Relaxed surfaces of Nb4O5 (Cmmm)

Miller indices refer to the conventional cell with roughly a = 4.2 Å, b = 12.6 Å, c = 4.2 Å. A slab's termination, or an adsorbate's site, needn't be the most stable one. Unless it was free, the lattice is the bulk crystal's, which may come from another functional.

A (010) slab with CO added as an adsorbate (CNb32O41), relaxed in RPBE with the first 36 atoms held:
74
Lattice="0 8.5171 0 -8.3044 -4.2586 0 0 0 25.5406" pbc="T T F"
O -6.228 -2.129 6.16
O -4.152 0 6.194
O 0 0 6.194
O -6.228 2.129 6.16
O -2.076 2.129 6.16
O -4.152 4.259 6.194
O 0 4.259 6.194
O -2.076 6.388 6.16
Nb -4.152 -2.129 6.279
Nb -4.152 2.129 6.279
Nb 0 2.129 6.279
Nb 0 6.388 6.279
Nb -6.228 -2.129 8.263
O -6.228 0 8.31
Nb -4.152 0 8.252
O -2.076 0 8.31
Nb 0 0 8.252
Nb -6.228 2.129 8.263
Nb -2.076 2.129 8.263
O -6.228 4.259 8.31
Nb -4.152 4.259 8.252
O -2.076 4.259 8.31
Nb 0 4.259 8.252
Nb -2.076 6.388 8.263
O -6.228 -2.129 10.352
Nb -4.152 -2.129 10.384
O -4.152 0 10.423
O 0 0 10.423
O -6.228 2.129 10.352
Nb -4.152 2.129 10.384
O -2.076 2.129 10.352
Nb 0 2.129 10.384
O -4.152 4.259 10.423
O 0 4.259 10.423
O -2.076 6.388 10.352
Nb 0 6.388 10.384
O -8.302 -2.132 12.617
O -8.302 2.132 12.617
O -4.15 2.129 12.616
O -4.15 6.388 12.616
Nb -8.302 0 12.663
O -6.225 0 12.688
Nb -4.149 0 12.656
O -2.073 0 12.684
Nb -8.302 4.259 12.665
O -6.227 4.259 12.684
Nb -4.151 4.259 12.655
O -2.075 4.259 12.688
O -6.227 -2.131 14.733
O -6.227 2.131 14.733
O -2.073 2.128 14.733
O -2.073 6.389 14.733
Nb -8.302 -2.117 14.791
Nb -6.234 0 14.779
Nb -2.082 0 14.774
Nb -8.302 2.117 14.791
Nb -4.15 2.129 14.785
Nb -6.217 4.259 14.774
Nb -2.066 4.259 14.778
Nb -4.15 6.388 14.785
O -8.302 -2.097 16.835
Nb -8.302 0 16.772
Nb -4.148 0 16.769
O -8.302 2.097 16.835
O -4.149 2.129 16.841
Nb -4.15 4.259 16.769
O -4.149 6.388 16.841
O -6.224 0 16.877
O -2.111 0 16.861
Nb -8.301 4.259 16.858
O -6.188 4.259 16.86
O -2.075 4.259 16.877
C -8.29 4.259 19.034
O -8.276 4.259 20.191
